Relaxed surfaces of KLa2Te3 (P-3m1)

Miller indices refer to the conventional cell with roughly a = 4.6 Å, c = 12.1 Å. A slab's termination, or an adsorbate's site, needn't be the most stable one. Unless it was free, the lattice is the bulk crystal's, which may come from another functional.

A (10-12) slab (3 K, 6 La and 9 Te atoms), relaxed in RPBE:
18
Lattice="4.7 0 0 0 14.7451 0 0 0 22.85" pbc="T T F"
Te 2.35 7.384 7.77
K 0 10.267 7.828
Te 2.35 2.946 8.035
Te 2.35 13.153 8.029
La 0 0.599 8.336
La 0 5.306 8.314
Te 0 0.631 11.425
Te 0 5.209 11.447
K 2.35 8.003 11.425
Te 0 10.798 11.403
La 2.35 13.118 11.372
La 2.35 2.889 11.478
La 0 0.663 14.514
La 0 10.701 14.536
Te 2.35 2.854 14.821
Te 2.35 13.061 14.815
K 0 5.74 15.022
Te 2.35 8.623 15.079

A (10-12) slab with N added as an adsorbate (6 K, 12 La, 1 N and 18 Te atoms), relaxed in RPBE with the first 22 atoms held:
37
Lattice="9.4 0 0 0 14.7451 0 0 0 22.85" pbc="T T F"
Te 2.35 7.384 6.52
Te 7.05 7.384 6.52
K 0 10.267 6.578
K 4.7 10.267 6.578
Te 2.35 2.946 6.785
Te 7.05 2.946 6.785
Te 2.35 13.153 6.779
Te 7.05 13.153 6.779
La 0 0.599 7.086
La 4.7 0.599 7.086
La 0 5.306 7.064
La 4.7 5.306 7.064
La 2.35 13.118 10.122
La 7.05 13.118 10.122
Te 0 0.631 10.175
Te 4.7 0.631 10.175
La 2.35 2.889 10.228
La 7.05 2.889 10.228
Te 0 5.209 10.197
Te 4.7 5.209 10.197
K 2.35 8.003 10.175
K 7.05 8.003 10.175
Te 4.715 10.817 10.136
Te 9.385 10.817 10.136
Te 2.35 3.28 13.28
La 4.735 10.617 13.289
La 9.365 10.617 13.289
Te 2.35 12.849 13.319
Te 7.05 2.768 13.545
Te 7.05 12.982 13.53
K 4.815 5.704 13.817
K 9.285 5.704 13.817
Te 7.05 8.529 13.824
Te 2.35 8.59 13.843
La 0.531 0.787 14.32
La 4.169 0.787 14.32
N 2.35 0.708 15.351

A (10-12) slab with N added as an adsorbate (6 K, 12 La, 1 N and 18 Te atoms), relaxed in RPBE with the first 22 atoms held:
37
Lattice="9.4 0 0 0 14.7451 0 0 0 22.85" pbc="T T F"
Te 2.35 7.384 6.52
Te 7.05 7.384 6.52
K 0 10.267 6.578
K 4.7 10.267 6.578
Te 2.35 2.946 6.785
Te 7.05 2.946 6.785
Te 2.35 13.153 6.779
Te 7.05 13.153 6.779
La 0 0.599 7.086
La 4.7 0.599 7.086
La 0 5.306 7.064
La 4.7 5.306 7.064
La 2.35 13.118 10.122
La 7.05 13.118 10.122
Te 0 0.631 10.175
Te 4.7 0.631 10.175
La 2.35 2.889 10.228
La 7.05 2.889 10.228
Te 0 5.209 10.197
Te 4.7 5.209 10.197
K 2.35 8.003 10.175
K 7.05 8.003 10.175
Te 4.708 10.806 10.146
Te 9.392 10.806 10.146
La 4.72 10.654 13.283
La 9.38 10.654 13.283
La 0.325 0.774 13.43
La 4.375 0.774 13.43
Te 7.05 2.801 13.52
Te 2.35 3.317 13.486
Te 2.35 12.847 13.509
Te 7.05 13.066 13.515
K 4.854 5.821 13.827
K 9.246 5.821 13.827
Te 2.35 8.566 13.785
Te 7.05 8.594 13.889
N 2.35 1.354 14.283

A (10-12) slab with N added as an adsorbate (6 K, 12 La, 1 N and 18 Te atoms), relaxed in RPBE with the first 22 atoms held:
37
Lattice="9.4 0 0 0 14.7451 0 0 0 22.85" pbc="T T F"
Te 2.35 7.384 6.52
Te 7.05 7.384 6.52
K 0 10.267 6.578
K 4.7 10.267 6.578
Te 2.35 2.946 6.785
Te 7.05 2.946 6.785
Te 2.35 13.153 6.779
Te 7.05 13.153 6.779
La 0 0.599 7.086
La 4.7 0.599 7.086
La 0 5.306 7.064
La 4.7 5.306 7.064
La 2.35 13.118 10.122
La 7.05 13.118 10.122
Te 0 0.631 10.175
Te 4.7 0.631 10.175
La 2.35 2.889 10.228
La 7.05 2.889 10.228
Te 0 5.209 10.197
Te 4.7 5.209 10.197
K 2.35 8.003 10.175
K 7.05 8.003 10.175
Te 0.005 10.836 10.197
Te 4.695 10.836 10.197
N 2.35 2.021 12.29
Te 7.05 3.091 13.435
La 4.736 10.831 13.367
La 9.364 10.831 13.367
Te 7.05 13.182 13.402
La 0.544 1.407 13.465
La 4.156 1.407 13.465
Te 2.35 13.199 13.511
Te 7.05 8.731 13.905
Te 2.35 8.767 13.857
K 0.064 5.849 14.241
K 4.636 5.849 14.241
Te 2.35 2.912 15.613

A (10-12) slab (6 K, 12 La and 18 Te atoms), relaxed in RPBE with the first 22 atoms held:
36
Lattice="9.4 0 0 0 14.7451 0 0 0 22.85" pbc="T T F"
Te 2.35 7.384 6.52
Te 7.05 7.384 6.52
K 0 10.267 6.578
K 4.7 10.267 6.578
Te 2.35 2.946 6.785
Te 7.05 2.946 6.785
Te 2.35 13.153 6.779
Te 7.05 13.153 6.779
La 0 0.599 7.086
La 4.7 0.599 7.086
La 0 5.306 7.064
La 4.7 5.306 7.064
La 2.35 13.118 10.122
La 7.05 13.118 10.122
Te 0 0.631 10.175
Te 4.7 0.631 10.175
La 2.35 2.889 10.228
La 7.05 2.889 10.228
Te 0 5.209 10.197
Te 4.7 5.209 10.197
K 2.35 8.003 10.175
K 7.05 8.003 10.175
Te 4.701 10.802 10.148
Te 9.399 10.802 10.148
La 0.005 0.639 13.267
La 4.695 0.639 13.267
La 4.702 10.684 13.281
La 9.398 10.684 13.281
Te 2.35 2.842 13.571
Te 7.05 2.835 13.57
Te 2.35 13.037 13.563
Te 7.05 13.043 13.554
K 0.002 5.723 13.765
K 4.699 5.723 13.765
Te 2.35 8.608 13.819
Te 7.05 8.605 13.83

A (0001) slab with K beyond the crystal's formula (2 K, 2 La and 3 Te atoms), relaxed in r2SCAN+rVV10:
7
Lattice="4.6124 0 0 -2.3062 3.9945 0 0 0 27.556" pbc="T T F"
K 0 0 7.968
Te 2.306 1.331 10.068
La 0 2.663 11.938
Te 0 0 13.778
La 2.306 1.331 15.618
Te 0 2.663 17.488
K 0 0 19.588

A (0001) slab with La2Te3 beyond the crystal's formula (1 K, 4 La and 6 Te atoms), relaxed in r2SCAN+rVV10:
11
Lattice="4.6124 0 0 -2.3062 3.9945 0 0 0 34.9474" pbc="T T F"
Te 2.306 1.331 7.867
La 0 2.663 9.464
Te 0 0 11.536
La 2.306 1.331 13.457
Te 0 2.663 15.243
K 0 0 17.474
Te 2.306 1.331 19.705
La 0 2.663 21.491
Te 0 0 23.411
La 2.306 1.331 25.484
Te 0 2.663 27.08

A (10-12) slab with H added as an adsorbate (1 H, 6 K, 12 La and 18 Te atoms), relaxed in RPBE with the first 22 atoms held:
37
Lattice="9.4 0 0 0 14.7451 0 0 0 22.85" pbc="T T F"
Te 2.35 7.384 6.52
Te 7.05 7.384 6.52
K 0 10.267 6.578
K 4.7 10.267 6.578
Te 2.35 2.946 6.785
Te 7.05 2.946 6.785
Te 2.35 13.153 6.779
Te 7.05 13.153 6.779
La 0 0.599 7.086
La 4.7 0.599 7.086
La 0 5.306 7.064
La 4.7 5.306 7.064
La 2.35 13.118 10.122
La 7.05 13.118 10.122
Te 0 0.631 10.175
Te 4.7 0.631 10.175
La 2.35 2.889 10.228
La 7.05 2.889 10.228
Te 0 5.209 10.197
Te 4.7 5.209 10.197
K 2.35 8.003 10.175
K 7.05 8.003 10.175
Te 4.7 10.8 10.109
Te 0 10.852 10.262
La 4.7 0.774 13.271
La 4.7 10.562 13.259
La 0 0.351 13.409
Te 2.617 13.058 13.401
Te 6.783 13.058 13.401
La 0 10.978 13.488
Te 2.244 2.8 13.556
Te 7.156 2.8 13.556
K 0 5.789 13.801
K 4.7 5.767 13.805
Te 2.279 8.653 13.867
Te 7.121 8.653 13.867
H 0 13.072 14.49

A (10-12) slab with H added as an adsorbate (1 H, 6 K, 12 La and 18 Te atoms), relaxed in RPBE with the first 22 atoms held:
37
Lattice="9.4 0 0 0 14.7451 0 0 0 22.85" pbc="T T F"
Te 2.35 7.384 6.52
Te 7.05 7.384 6.52
K 0 10.267 6.578
K 4.7 10.267 6.578
Te 2.35 2.946 6.785
Te 7.05 2.946 6.785
Te 2.35 13.153 6.779
Te 7.05 13.153 6.779
La 0 0.599 7.086
La 4.7 0.599 7.086
La 0 5.306 7.064
La 4.7 5.306 7.064
La 2.35 13.118 10.122
La 7.05 13.118 10.122
Te 0 0.631 10.175
Te 4.7 0.631 10.175
La 2.35 2.889 10.228
La 7.05 2.889 10.228
Te 0 5.209 10.197
Te 4.7 5.209 10.197
K 2.35 8.003 10.175
K 7.05 8.003 10.175
Te 0 10.811 10.17
Te 4.7 10.807 10.152
La 4.7 0.672 13.268
La -0.001 10.69 13.314
La 4.699 10.663 13.291
Te 2.392 2.894 13.525
Te 7.006 2.895 13.523
Te 2.376 13.033 13.511
Te 7.022 13.032 13.51
La 9.399 0.697 13.676
K -0.001 5.722 13.821
K 4.7 5.746 13.824
Te 2.342 8.607 13.82
Te 7.057 8.607 13.82
H 9.385 0.359 15.758

A (10-12) slab with OH added as an adsorbate (1 H, 6 K, 12 La, 1 O and 18 Te atoms), relaxed in RPBE with the first 22 atoms held:
38
Lattice="9.4 0 0 0 14.7451 0 0 0 22.85" pbc="T T F"
Te 2.35 7.384 6.52
Te 7.05 7.384 6.52
K 0 10.267 6.578
K 4.7 10.267 6.578
Te 2.35 2.946 6.785
Te 7.05 2.946 6.785
Te 2.35 13.153 6.779
Te 7.05 13.153 6.779
La 0 0.599 7.086
La 4.7 0.599 7.086
La 0 5.306 7.064
La 4.7 5.306 7.064
La 2.35 13.118 10.122
La 7.05 13.118 10.122
Te 0 0.631 10.175
Te 4.7 0.631 10.175
La 2.35 2.889 10.228
La 7.05 2.889 10.228
Te 0 5.209 10.197
Te 4.7 5.209 10.197
K 2.35 8.003 10.175
K 7.05 8.003 10.175
Te 0 10.806 10.159
Te 4.7 10.803 10.154
La 4.7 0.674 13.251
La 0 10.687 13.293
La 4.7 10.663 13.288
Te 2.407 2.907 13.515
Te 6.994 2.907 13.515
Te 2.373 13.029 13.517
Te 7.027 13.029 13.517
K 0 5.723 13.784
K 4.7 5.752 13.8
Te 2.343 8.609 13.836
Te 7.057 8.609 13.836
La 0 0.714 13.865
O 0 0.601 15.965
H 0 0.541 16.929

A (10-12) slab with OH added as an adsorbate (1 H, 6 K, 12 La, 1 O and 18 Te atoms), relaxed in RPBE with the first 22 atoms held:
38
Lattice="9.4 0 0 0 14.7451 0 0 0 22.85" pbc="T T F"
Te 2.35 7.384 6.52
Te 7.05 7.384 6.52
K 0 10.267 6.578
K 4.7 10.267 6.578
Te 2.35 2.946 6.785
Te 7.05 2.946 6.785
Te 2.35 13.153 6.779
Te 7.05 13.153 6.779
La 0 0.599 7.086
La 4.7 0.599 7.086
La 0 5.306 7.064
La 4.7 5.306 7.064
La 2.35 13.118 10.122
La 7.05 13.118 10.122
Te 0 0.631 10.175
Te 4.7 0.631 10.175
La 2.35 2.889 10.228
La 7.05 2.889 10.228
Te 0 5.209 10.197
Te 4.7 5.209 10.197
K 2.35 8.003 10.175
K 7.05 8.003 10.175
Te 4.701 10.787 10.097
Te 0 10.86 10.342
La 4.688 10.526 13.242
La 4.682 0.806 13.26
Te 6.704 13.054 13.346
Te 2.647 13.05 13.353
La 0.009 0.328 13.49
Te 2.22 2.803 13.575
Te 7.165 2.786 13.576
La 0.009 11.003 13.606
K 4.695 5.762 13.816
K 9.389 5.785 13.802
Te 2.261 8.65 13.897
Te 7.13 8.67 13.92
O 9.395 13.138 14.997
H 8.542 13.142 15.471

A (10-13) slab (5 K, 10 La and 15 Te atoms), relaxed in r2SCAN+rVV10 with the first 11 atoms held:
30
Lattice="4.6124 0 0 2.3062 16.8995 0 0 0 29.0573" pbc="T T F"
Te 2.306 5.863 12.122
K 4.612 8.402 12.788
Te 2.306 10.941 13.453
La 4.612 13.155 13.79
Te 2.306 15.436 14.196
La 2.306 0.817 14.602
Te 4.612 3.03 14.939
K 2.306 5.57 15.604
Te 4.612 8.109 16.27
La 2.306 10.322 16.607
Te 4.612 12.603 17.013
Te 2.306 16.768 7.825
La 2.306 1.906 8.364
Te 4.612 4.269 8.468
La 2.306 6.537 9.11
Te 4.612 8.646 9.17
K 2.306 11.244 9.84
Te 4.612 13.756 10.639
La 2.306 15.949 10.915
Te 2.306 1.335 11.434
La 4.612 3.612 11.775
La 2.306 14.826 17.466
Te 2.306 0.214 17.82
K 4.612 2.85 18.333
Te 2.306 5.283 19.299
La 4.612 7.446 19.285
Te 2.306 9.654 19.949
La 4.612 11.937 20.012
Te 2.306 14.065 20.726
K 4.612 16.413 21.094

A (10-10) slab (4 K, 8 La and 12 Te atoms), relaxed in r2SCAN+rVV10 with the first 12 atoms held:
24
Lattice="4.6124 0 0 0 11.916 0 0 0 32.9493" pbc="T T F"
Te 2.306 2.262 13.146
La 2.306 7.854 13.146
K 0 0 14.477
Te 0 5.958 14.477
La 2.306 4.062 15.809
Te 2.306 9.654 15.809
Te 0 2.262 17.14
La 0 7.854 17.14
K 2.306 0 18.472
Te 2.306 5.958 18.472
La 0 4.062 19.803
Te 0 9.654 19.803
Te 2.306 9.44 7.831
La 0 7.967 9.21
Te 2.306 5.849 10.402
K 2.306 11.759 10.36
Te 0 9.706 11.839
La 0 4.209 12.003
La 2.306 7.707 20.946
Te 2.306 2.21 21.111
Te 0 6.067 22.547
K 0 0.157 22.589
La 2.306 3.949 23.74
Te 0 2.476 25.118

A (10-11) slab (4 K, 8 La and 12 Te atoms), relaxed in r2SCAN+rVV10 with the first 10 atoms held:
24
Lattice="4.6124 0 0 2.3062 12.5677 0 0 0 30.246" pbc="T T F"
Te 2.306 8.73 12.151
La 4.612 6.6 12.841
Te 2.306 4.379 13.501
La 4.612 2.159 14.161
Te 2.306 0.029 14.851
K 2.306 10.029 15.395
Te 4.612 7.46 15.938
La 2.306 5.331 16.629
Te 4.612 3.11 17.288
La 2.306 0.889 17.948
K 2.306 12.139 7.935
Te 4.612 9.757 8.166
La 2.306 7.821 9.203
Te 4.612 5.586 9.562
La 2.306 3.558 10.564
Te 4.612 1.318 10.881
K 4.612 11.304 11.572
Te 2.306 11.319 18.626
K 4.612 8.732 19.433
Te 2.306 6.122 19.8
La 4.612 4.014 20.248
Te 2.306 1.894 21.149
La 2.306 12.056 21.693
Te 4.612 10.291 22.591

A (21-30) slab (7 K, 14 La and 21 Te atoms), relaxed in r2SCAN+rVV10:
42
Lattice="11.916 0 0 0 12.2033 0 0 0 26.7116" pbc="T T F"
Te 9.304 9.404 7.725
La 7.748 6.989 8.72
K 11.672 4.022 8.792
Te 5.855 4.414 8.764
Te 9.403 1.686 9.284
Te 2.456 11.529 9.645
La 4.153 1.877 9.705
La 8.052 11.214 9.938
K 11.913 8.972 10.069
Te 5.885 8.78 10.363
Te 9.771 6.061 10.841
La 4.212 6.076 11.046
Te 2.149 3.617 11.252
La 7.83 3.481 11.391
K 11.876 0.862 11.689
Te 6.051 0.784 11.936
La 3.93 10.499 12.258
Te 9.73 10.352 12.428
Te 2.179 7.877 12.75
La 7.8 7.747 12.912
K 0 5.23 13.356
Te 5.958 5.23 13.356
La 4.116 2.713 13.8
Te 9.737 2.583 13.961
Te 2.186 0.108 14.284
La 7.986 12.164 14.454
Te 5.865 9.676 14.775
K 0.04 9.597 15.022
La 4.086 6.979 15.321
Te 9.767 6.843 15.46
La 7.704 4.384 15.666
Te 2.145 4.399 15.87
Te 6.031 1.68 16.349
K 0.003 1.488 16.643
La 3.864 11.45 16.774
La 7.763 8.583 17.007
Te 9.46 11.134 17.067
Te 2.513 8.774 17.428
Te 6.061 6.046 17.948
K 0.244 6.438 17.92
La 4.168 3.471 17.992
Te 2.612 1.056 18.987
